Relaxed structures from a DFT study of the prismatic ⟨a⟩ edge dislocation in Ru (P63/mmc)

They can include metastable forms and reference structures, such as a clean host or a free molecule. Learned potentials proposed many of the starting structures, and made any amorphous part.

A clean dipole's atoms and cell (Ru324), relaxed in PBEsol:
324
Lattice="36.5609 0 0 1.2957 27.9954 0 0 0 4.2477" pbc="T T T"
Ru 25.988 1.226 0.001
Ru 28.761 1.206 0.001
Ru 23.199 1.322 0.001
Ru 31.543 1.265 0.001
Ru 20.402 1.447 0.001
Ru 34.347 1.381 0.001
Ru 0.59 1.504 0.001
Ru 3.403 1.64 0.001
Ru 17.599 1.581 0.001
Ru 14.787 1.714 0.001
Ru 6.234 1.765 0
Ru 11.933 1.847 0
Ru 9.098 1.898 0
Ru 27.381 3.54 0.001
Ru 24.637 3.588 0.001
Ru 30.124 3.551 0.001
Ru 32.877 3.62 0.001
Ru 21.882 3.682 0.001
Ru 35.649 3.725 0.001
Ru 1.865 3.848 0
Ru 19.114 3.803 0.001
Ru 16.325 3.932 0.001
Ru 4.68 3.982 0
Ru 7.487 4.136 0
Ru 13.515 4.075 0.001
Ru 26.033 5.888 0.001
Ru 28.744 5.869 0.001
Ru 31.46 5.901 0.001
Ru 23.319 5.955 0.001
Ru 34.181 5.978 0.001
Ru 0.354 6.084 0.001
Ru 20.601 6.054 0.001
Ru 3.104 6.205 0.001
Ru 17.869 6.172 0.001
Ru 15.09 6.298 0.001
Ru 5.91 6.354 0
Ru 12.276 6.447 0
Ru 27.396 8.209 0.001
Ru 30.075 8.211 0.001
Ru 22.055 8.344 0.001
Ru 24.721 8.255 0.001
Ru 32.755 8.263 0.001
Ru 35.425 8.359 0.001
Ru 1.51 8.482 0.001
Ru 19.406 8.457 0.001
Ru 4.114 8.638 0.001
Ru 16.79 8.596 0.001
Ru 6.659 8.845 0.001
Ru 14.226 8.778 0.001
Ru 11.689 8.949 0.002
Ru 9.188 8.968 0.002
Ru 28.728 10.538 0.001
Ru 23.438 10.647 0.001
Ru 26.077 10.567 0.001
Ru 31.381 10.567 0.001
Ru 34.025 10.648 0.001
Ru 20.812 10.764 0.001
Ru 36.652 10.771 0.001
Ru 2.7 10.92 0.001
Ru 18.201 10.898 0.001
Ru 15.608 11.046 0.001
Ru 5.29 11.076 0.001
Ru 7.869 11.214 0.001
Ru 13.025 11.181 0.001
Ru 10.448 11.276 0.001
Ru 27.406 12.884 0.001
Ru 30.039 12.878 0.001
Ru 32.665 12.948 0.001
Ru 24.785 12.96 0.001
Ru 22.174 13.077 0.001
Ru 35.277 13.069 0.001
Ru 1.319 13.218 0.001
Ru 19.572 13.213 0.001
Ru 3.916 13.375 0.001
Ru 16.976 13.357 0.001
Ru 6.521 13.506 0.001
Ru 14.374 13.487 0.001
Ru 9.138 13.583 0.001
Ru 11.762 13.574 0.001
Ru 28.72 15.188 0.001
Ru 31.325 15.24 0.001
Ru 26.117 15.264 0.001
Ru 23.52 15.38 0.001
Ru 33.925 15.358 0.001
Ru 20.928 15.528 0.001
Ru 36.517 15.511 0.001
Ru 2.557 15.664 0.001
Ru 18.326 15.666 0.001
Ru 5.172 15.793 0.001
Ru 15.713 15.786 0.001
Ru 7.803 15.88 0.001
Ru 10.447 15.91 0.001
Ru 13.087 15.875 0.001
Ru 27.455 17.547 0.001
Ru 29.996 17.513 0.001
Ru 24.884 17.696 0.001
Ru 32.556 17.651 0.001
Ru 22.302 17.845 0.001
Ru 35.135 17.817 0.001
Ru 1.174 17.96 0.001
Ru 19.697 17.977 0.001
Ru 3.8 18.085 0.001
Ru 17.072 18.093 0.001
Ru 6.447 18.184 0.001
Ru 9.108 18.236 0.001
Ru 11.772 18.237 0.001
Ru 14.429 18.187 0.001
Ru 26.273 19.937 0.001
Ru 31.185 19.931 0.001
Ru 23.743 20.125 0.001
Ru 33.699 20.068 0.001
Ru 36.287 20.237 0.001
Ru 21.131 20.268 0.001
Ru 2.373 20.366 0.001
Ru 18.479 20.389 0.001
Ru 5.051 20.471 0.001
Ru 7.74 20.545 0.001
Ru 15.806 20.487 0.001
Ru 10.433 20.574 0
Ru 13.122 20.554 0
Ru 25.543 22.415 0.001
Ru 28.544 22.381 0.003
Ru 31.781 22.393 0.002
Ru 22.734 22.531 0.001
Ru 34.613 22.491 0.001
Ru 37.402 22.617 0.001
Ru 3.59 22.732 0.001
Ru 19.973 22.653 0.001
Ru 6.33 22.83 0.001
Ru 17.236 22.765 0.001
Ru 9.061 22.891 0.001
Ru 11.785 22.9 0
Ru 14.509 22.855 0
Ru 30.126 24.505 0.002
Ru 27.144 24.59 0.002
Ru 24.294 24.742 0.001
Ru 33.04 24.694 0.002
Ru 35.86 24.825 0.001
Ru 21.485 24.879 0.001
Ru 2.098 24.96 0.001
Ru 18.704 25.01 0.001
Ru 4.881 25.078 0.001
Ru 15.93 25.127 0.001
Ru 7.657 25.18 0
Ru 10.415 25.228 0
Ru 13.169 25.21 0
Ru 28.664 26.868 0.002
Ru 31.479 26.907 0.002
Ru 25.832 26.962 0.001
Ru 34.33 27.036 0.001
Ru 23.006 27.093 0.001
Ru 20.203 27.226 0.001
Ru 37.138 27.162 0.001
Ru 3.392 27.295 0.001
Ru 6.195 27.419 0
Ru 17.399 27.36 0.001
Ru 9.011 27.529 0
Ru 14.597 27.481 0
Ru 11.796 27.56 0
Ru 27.374 0.439 2.125
Ru 24.573 0.517 2.125
Ru 30.16 0.47 2.125
Ru 21.771 0.639 2.125
Ru 32.975 0.581 2.125
Ru 35.778 0.705 2.125
Ru 2.032 0.837 2.125
Ru 18.967 0.772 2.125
Ru 16.165 0.906 2.125
Ru 4.84 0.963 2.124
Ru 13.339 1.037 2.124
Ru 7.691 1.093 2.124
Ru 10.506 1.131 2.124
Ru 26.001 2.789 2.125
Ru 28.754 2.771 2.125
Ru 31.513 2.819 2.125
Ru 23.24 2.872 2.125
Ru 34.289 2.922 2.125
Ru 0.511 3.04 2.125
Ru 20.466 2.989 2.125
Ru 17.685 3.119 2.125
Ru 3.31 3.175 2.124
Ru 6.129 3.305 2.124
Ru 14.877 3.256 2.124
Ru 12.027 3.409 2.123
Ru 9.046 3.496 2.123
Ru 24.661 5.144 2.125
Ru 27.385 5.099 2.125
Ru 30.108 5.108 2.125
Ru 21.934 5.233 2.125
Ru 32.839 5.17 2.125
Ru 19.198 5.346 2.125
Ru 35.58 5.268 2.125
Ru 1.768 5.383 2.124
Ru 4.557 5.509 2.124
Ru 16.436 5.467 2.125
Ru 7.389 5.606 2.124
Ru 10.63 5.62 2.122
Ru 13.628 5.584 2.124
Ru 26.048 7.445 2.125
Ru 28.737 7.425 2.125
Ru 23.364 7.512 2.125
Ru 31.429 7.455 2.125
Ru 34.119 7.529 2.125
Ru 20.69 7.609 2.125
Ru 36.796 7.634 2.125
Ru 18.039 7.73 2.125
Ru 2.882 7.763 2.125
Ru 5.47 7.932 2.125
Ru 15.426 7.873 2.125
Ru 10.42 8.015 2.128
Ru 7.984 8.068 2.125
Ru 12.896 8.062 2.124
Ru 24.74 9.812 2.125
Ru 27.397 9.762 2.125
Ru 30.062 9.763 2.125
Ru 32.723 9.816 2.125
Ru 22.098 9.906 2.125
Ru 35.369 9.914 2.125
Ru 1.434 10.04 2.125
Ru 19.472 10.022 2.124
Ru 4.034 10.182 2.125
Ru 16.867 10.154 2.124
Ru 6.614 10.349 2.125
Ru 14.285 10.302 2.125
Ru 9.173 10.487 2.125
Ru 11.714 10.452 2.125
Ru 26.082 12.124 2.125
Ru 28.723 12.089 2.125
Ru 31.366 12.12 2.125
Ru 23.456 12.212 2.125
Ru 33.997 12.207 2.125
Ru 20.843 12.333 2.125
Ru 36.612 12.336 2.125
Ru 2.652 12.489 2.125
Ru 18.242 12.471 2.125
Ru 5.245 12.641 2.124
Ru 15.649 12.619 2.125
Ru 13.053 12.735 2.125
Ru 7.844 12.76 2.125
Ru 10.45 12.811 2.125
Ru 27.407 14.425 2.125
Ru 30.031 14.416 2.125
Ru 24.795 14.511 2.125
Ru 32.648 14.493 2.125
Ru 22.194 14.642 2.125
Ru 35.253 14.625 2.125
Ru 1.289 14.782 2.125
Ru 19.597 14.785 2.125
Ru 3.892 14.931 2.125
Ru 16.995 14.922 2.124
Ru 14.384 15.039 2.124
Ru 6.504 15.052 2.124
Ru 9.13 15.121 2.124
Ru 11.763 15.115 2.124
Ru 28.721 16.724 2.124
Ru 26.144 16.818 2.125
Ru 31.3 16.785 2.125
Ru 33.879 16.924 2.125
Ru 23.561 16.953 2.125
Ru 20.968 17.101 2.125
Ru 36.47 17.08 2.125
Ru 2.517 17.228 2.125
Ru 18.357 17.234 2.125
Ru 5.145 17.352 2.124
Ru 7.789 17.433 2.124
Ru 13.092 17.432 2.124
Ru 15.731 17.352 2.124
Ru 10.441 17.461 2.124
Ru 27.48 19.05 2.124
Ru 29.981 19.031 2.123
Ru 24.943 19.22 2.125
Ru 32.51 19.155 2.125
Ru 22.379 19.402 2.125
Ru 35.055 19.362 2.125
Ru 1.098 19.518 2.125
Ru 19.764 19.541 2.125
Ru 3.745 19.641 2.125
Ru 6.415 19.737 2.124
Ru 14.449 19.744 2.124
Ru 17.114 19.655 2.124
Ru 9.094 19.788 2.124
Ru 11.774 19.791 2.124
Ru 26.897 21.553 2.125
Ru 30.304 21.578 2.13
Ru 33.26 21.645 2.126
Ru 24.081 21.7 2.125
Ru 21.301 21.827 2.125
Ru 36.065 21.795 2.125
Ru 2.255 21.915 2.125
Ru 18.569 21.944 2.124
Ru 4.988 22.022 2.125
Ru 15.851 22.043 2.124
Ru 7.71 22.098 2.124
Ru 10.426 22.13 2.124
Ru 13.137 22.111 2.124
Ru 28.592 23.767 2.126
Ru 25.655 23.923 2.125
Ru 31.683 23.864 2.126
Ru 34.49 24.018 2.125
Ru 22.845 24.067 2.125
Ru 20.056 24.196 2.125
Ru 37.305 24.152 2.125
Ru 3.521 24.274 2.124
Ru 17.288 24.316 2.125
Ru 6.293 24.38 2.124
Ru 9.046 24.448 2.124
Ru 14.532 24.411 2.124
Ru 11.789 24.459 2.124
Ru 30.073 26.102 2.126
Ru 27.237 26.152 2.125
Ru 32.936 26.235 2.125
Ru 24.384 26.284 2.125
Ru 21.571 26.418 2.125
Ru 35.767 26.36 2.125
Ru 2.019 26.496 2.125
Ru 4.823 26.618 2.124
Ru 18.768 26.551 2.124
Ru 7.627 26.735 2.124
Ru 15.971 26.677 2.124
Ru 10.409 26.793 2.124
Ru 13.182 26.773 2.124
Ru 10.58 4.233 4.247
Ru 8.867 6.421 4.243
Ru 28.749 19.984 4.245

A clean dipole's atoms and cell (Ru324), relaxed in PBEsol:
324
Lattice="36.5623 0 0 1.2785 27.9945 0 0 0 4.2477" pbc="T T T"
Ru 24.765 1.202 0.001
Ru 27.539 1.22 0.001
Ru 21.989 1.263 0.001
Ru 30.332 1.315 0.001
Ru 19.19 1.386 0.001
Ru 33.138 1.438 0.001
Ru 16.395 1.512 0.001
Ru 13.588 1.649 0.001
Ru 35.948 1.569 0.001
Ru 2.201 1.704 0
Ru 5.067 1.842 0
Ru 10.766 1.773 0.001
Ru 7.894 1.911 0
Ru 26.141 3.534 0.001
Ru 20.653 3.63 0.001
Ru 23.401 3.554 0.001
Ru 28.887 3.575 0.001
Ru 17.89 3.742 0.001
Ru 31.649 3.665 0.001
Ru 34.425 3.782 0.001
Ru 0.655 3.911 0
Ru 15.12 3.866 0.001
Ru 12.312 4 0.001
Ru 3.473 4.053 0
Ru 9.508 4.144 0.001
Ru 6.388 4.244 0.001
Ru 22.066 5.916 0.001
Ru 24.777 5.87 0.001
Ru 27.488 5.876 0.001
Ru 30.207 5.931 0.001
Ru 19.352 6.001 0.001
Ru 32.932 6.024 0.001
Ru 16.627 6.113 0.001
Ru 35.668 6.141 0.001
Ru 13.882 6.232 0
Ru 1.884 6.268 0
Ru 4.662 6.439 0
Ru 8.122 6.422 0.002
Ru 11.074 6.375 0.001
Ru 23.445 8.225 0.001
Ru 26.123 8.202 0.001
Ru 28.802 8.228 0.001
Ru 20.775 8.296 0.001
Ru 31.477 8.303 0.001
Ru 18.116 8.398 0.001
Ru 34.138 8.415 0.001
Ru 15.48 8.523 0
Ru 36.766 8.552 0
Ru 2.777 8.735 0
Ru 12.886 8.676 0
Ru 5.316 8.925 0
Ru 10.346 8.874 0.001
Ru 24.788 10.546 0.001
Ru 27.441 10.543 0.001
Ru 22.143 10.602 0.001
Ru 30.09 10.598 0.001
Ru 19.51 10.703 0.001
Ru 32.727 10.703 0.001
Ru 16.891 10.83 0
Ru 35.344 10.84 0
Ru 1.379 11 0
Ru 14.288 10.969 0
Ru 3.965 11.147 0
Ru 11.7 11.113 0
Ru 9.122 11.232 0
Ru 6.542 11.267 0
Ru 23.48 12.916 0.001
Ru 26.107 12.871 0.001
Ru 28.74 12.901 0.001
Ru 20.865 13.016 0.001
Ru 31.358 13 0.001
Ru 18.258 13.145 0.001
Ru 33.966 13.138 0.001
Ru 15.659 13.283 0
Ru 36.564 13.294 0
Ru 2.602 13.444 0
Ru 13.061 13.424 0
Ru 10.455 13.535 0
Ru 5.212 13.553 0
Ru 7.835 13.587 0
Ru 24.802 15.219 0.001
Ru 27.409 15.194 0.001
Ru 22.202 15.319 0.001
Ru 30.011 15.293 0.001
Ru 32.607 15.426 0.001
Ru 19.61 15.455 0.001
Ru 17.012 15.598 0
Ru 35.202 15.588 0.001
Ru 1.247 15.73 0
Ru 14.405 15.727 0
Ru 3.869 15.842 0
Ru 11.786 15.834 0
Ru 6.508 15.901 0
Ru 9.152 15.897 0
Ru 26.115 17.501 0.002
Ru 23.558 17.622 0.001
Ru 28.658 17.567 0.002
Ru 31.232 17.73 0.001
Ru 20.981 17.777 0.001
Ru 18.386 17.912 0.001
Ru 33.818 17.887 0.001
Ru 15.769 18.035 0.001
Ru 36.431 18.023 0
Ru 2.505 18.138 0
Ru 13.135 18.142 0
Ru 5.159 18.215 0
Ru 7.823 18.242 0
Ru 10.485 18.217 0
Ru 24.912 19.922 0.001
Ru 22.404 20.036 0.001
Ru 27.341 19.977 0.003
Ru 29.829 19.957 0.001
Ru 19.826 20.201 0.001
Ru 32.368 20.157 0.001
Ru 17.19 20.33 0.001
Ru 34.992 20.302 0.001
Ru 1.092 20.42 0.001
Ru 14.524 20.44 0
Ru 3.777 20.512 0
Ru 11.845 20.524 0
Ru 6.468 20.565 0
Ru 9.158 20.57 0
Ru 24.335 22.385 0.001
Ru 27.623 22.357 0
Ru 30.593 22.429 0
Ru 21.508 22.47 0.001
Ru 18.721 22.592 0.001
Ru 33.397 22.551 0.001
Ru 15.981 22.709 0.001
Ru 36.161 22.674 0.001
Ru 2.343 22.784 0.001
Ru 13.249 22.814 0
Ru 5.077 22.867 0
Ru 7.804 22.904 0
Ru 10.525 22.884 0
Ru 26.006 24.481 0.001
Ru 28.97 24.598 0.001
Ru 23.066 24.682 0.001
Ru 20.26 24.81 0
Ru 31.831 24.754 0.001
Ru 17.466 24.946 0
Ru 34.641 24.891 0.001
Ru 37.43 25.019 0.001
Ru 3.65 25.134 0
Ru 14.693 25.068 0
Ru 6.416 25.215 0
Ru 9.17 25.229 0
Ru 11.923 25.177 0
Ru 24.631 26.894 0.001
Ru 27.442 26.862 0.001
Ru 21.781 27.031 0.001
Ru 30.28 26.96 0.001
Ru 33.112 27.095 0.001
Ru 18.981 27.158 0.001
Ru 35.922 27.226 0.001
Ru 16.175 27.293 0.001
Ru 2.172 27.358 0.001
Ru 13.378 27.419 0.001
Ru 4.98 27.481 0
Ru 10.566 27.535 0
Ru 7.785 27.562 0
Ru 26.152 0.435 2.125
Ru 23.371 0.463 2.125
Ru 28.957 0.514 2.124
Ru 20.559 0.579 2.124
Ru 31.765 0.637 2.124
Ru 17.762 0.705 2.124
Ru 14.956 0.84 2.124
Ru 34.577 0.768 2.124
Ru 0.825 0.9 2.124
Ru 3.657 1.035 2.124
Ru 12.156 0.966 2.124
Ru 6.495 1.134 2.124
Ru 9.305 1.104 2.124
Ru 22.014 2.821 2.125
Ru 24.768 2.768 2.125
Ru 27.522 2.781 2.125
Ru 19.245 2.929 2.124
Ru 30.287 2.861 2.125
Ru 33.069 2.976 2.124
Ru 16.471 3.052 2.124
Ru 35.858 3.103 2.124
Ru 2.105 3.241 2.124
Ru 13.677 3.188 2.124
Ru 10.872 3.316 2.124
Ru 4.966 3.397 2.124
Ru 7.928 3.518 2.123
Ru 23.413 5.113 2.125
Ru 26.134 5.093 2.125
Ru 28.861 5.129 2.125
Ru 20.689 5.184 2.125
Ru 31.595 5.211 2.124
Ru 17.957 5.289 2.124
Ru 34.338 5.32 2.124
Ru 0.539 5.444 2.124
Ru 15.217 5.405 2.124
Ru 12.429 5.528 2.124
Ru 3.343 5.566 2.124
Ru 6.307 5.642 2.125
Ru 9.6 5.61 2.124
Ru 24.78 7.427 2.125
Ru 27.47 7.431 2.125
Ru 22.093 7.473 2.125
Ru 30.161 7.483 2.125
Ru 19.414 7.557 2.125
Ru 32.846 7.575 2.124
Ru 16.749 7.667 2.124
Ru 35.509 7.693 2.124
Ru 1.571 7.837 2.124
Ru 14.114 7.797 2.124
Ru 4.111 8.037 2.124
Ru 6.601 8.02 2.122
Ru 11.537 7.962 2.124
Ru 9.029 8.073 2.124
Ru 23.454 9.78 2.125
Ru 26.115 9.754 2.125
Ru 28.779 9.781 2.125
Ru 20.804 9.856 2.125
Ru 31.434 9.857 2.125
Ru 18.17 9.962 2.124
Ru 34.07 9.972 2.124
Ru 15.553 10.086 2.124
Ru 36.683 10.108 2.124
Ru 12.959 10.221 2.124
Ru 2.708 10.264 2.124
Ru 5.282 10.427 2.123
Ru 10.382 10.376 2.124
Ru 7.825 10.495 2.123
Ru 24.787 12.099 2.125
Ru 27.431 12.094 2.125
Ru 22.153 12.163 2.125
Ru 30.07 12.153 2.125
Ru 19.534 12.271 2.125
Ru 32.692 12.265 2.125
Ru 16.927 12.4 2.125
Ru 35.3 12.406 2.124
Ru 14.329 12.543 2.124
Ru 1.333 12.568 2.124
Ru 3.928 12.702 2.124
Ru 11.737 12.679 2.124
Ru 6.531 12.802 2.124
Ru 9.137 12.778 2.124
Ru 26.104 14.409 2.125
Ru 28.727 14.442 2.125
Ru 23.485 14.462 2.125
Ru 20.879 14.574 2.125
Ru 31.338 14.551 2.125
Ru 18.281 14.715 2.125
Ru 33.938 14.7 2.124
Ru 15.681 14.853 2.124
Ru 36.536 14.857 2.124
Ru 2.581 14.994 2.124
Ru 13.074 14.982 2.124
Ru 5.199 15.095 2.124
Ru 7.832 15.126 2.124
Ru 10.459 15.081 2.124
Ru 27.397 16.729 2.125
Ru 24.817 16.765 2.125
Ru 29.974 16.847 2.125
Ru 22.239 16.885 2.125
Ru 19.652 17.029 2.125
Ru 32.56 16.995 2.125
Ru 17.048 17.168 2.125
Ru 35.157 17.154 2.124
Ru 1.212 17.292 2.124
Ru 14.429 17.295 2.124
Ru 3.849 17.397 2.124
Ru 11.796 17.396 2.124
Ru 6.498 17.453 2.124
Ru 9.15 17.451 2.124
Ru 26.121 19.023 2.126
Ru 23.594 19.124 2.124
Ru 28.624 19.07 2.125
Ru 21.054 19.322 2.125
Ru 31.163 19.258 2.125
Ru 33.736 19.443 2.124
Ru 18.459 19.475 2.125
Ru 15.823 19.599 2.124
Ru 36.363 19.58 2.124
Ru 2.461 19.693 2.124
Ru 13.164 19.701 2.124
Ru 5.136 19.767 2.124
Ru 7.816 19.794 2.124
Ru 10.493 19.772 2.124
Ru 22.862 21.623 2.124
Ru 25.813 21.573 2.123
Ru 29.269 21.557 2.125
Ru 32.052 21.726 2.125
Ru 20.056 21.766 2.125
Ru 17.311 21.884 2.124
Ru 34.831 21.854 2.124
Ru 1.005 21.97 2.124
Ru 14.586 21.996 2.124
Ru 3.731 22.064 2.124
Ru 6.45 22.12 2.124
Ru 9.161 22.127 2.124
Ru 11.872 22.081 2.124
Ru 27.545 23.754 2.124
Ru 24.429 23.853 2.124
Ru 30.464 23.941 2.125
Ru 21.626 23.998 2.124
Ru 18.817 24.132 2.124
Ru 33.282 24.083 2.125
Ru 36.074 24.213 2.124
Ru 2.288 24.33 2.124
Ru 16.048 24.256 2.124
Ru 5.051 24.421 2.124
Ru 10.537 24.443 2.124
Ru 13.284 24.368 2.124
Ru 7.796 24.463 2.124
Ru 26.041 26.086 2.125
Ru 23.172 26.224 2.124
Ru 28.869 26.153 2.125
Ru 20.349 26.349 2.124
Ru 31.735 26.291 2.124
Ru 34.551 26.426 2.124
Ru 17.543 26.486 2.124
Ru 14.748 26.612 2.124
Ru 37.361 26.556 2.124
Ru 3.605 26.68 2.124
Ru 11.948 26.734 2.124
Ru 6.398 26.776 2.124
Ru 9.173 26.795 2.124
Ru 7.819 8.973 4.247
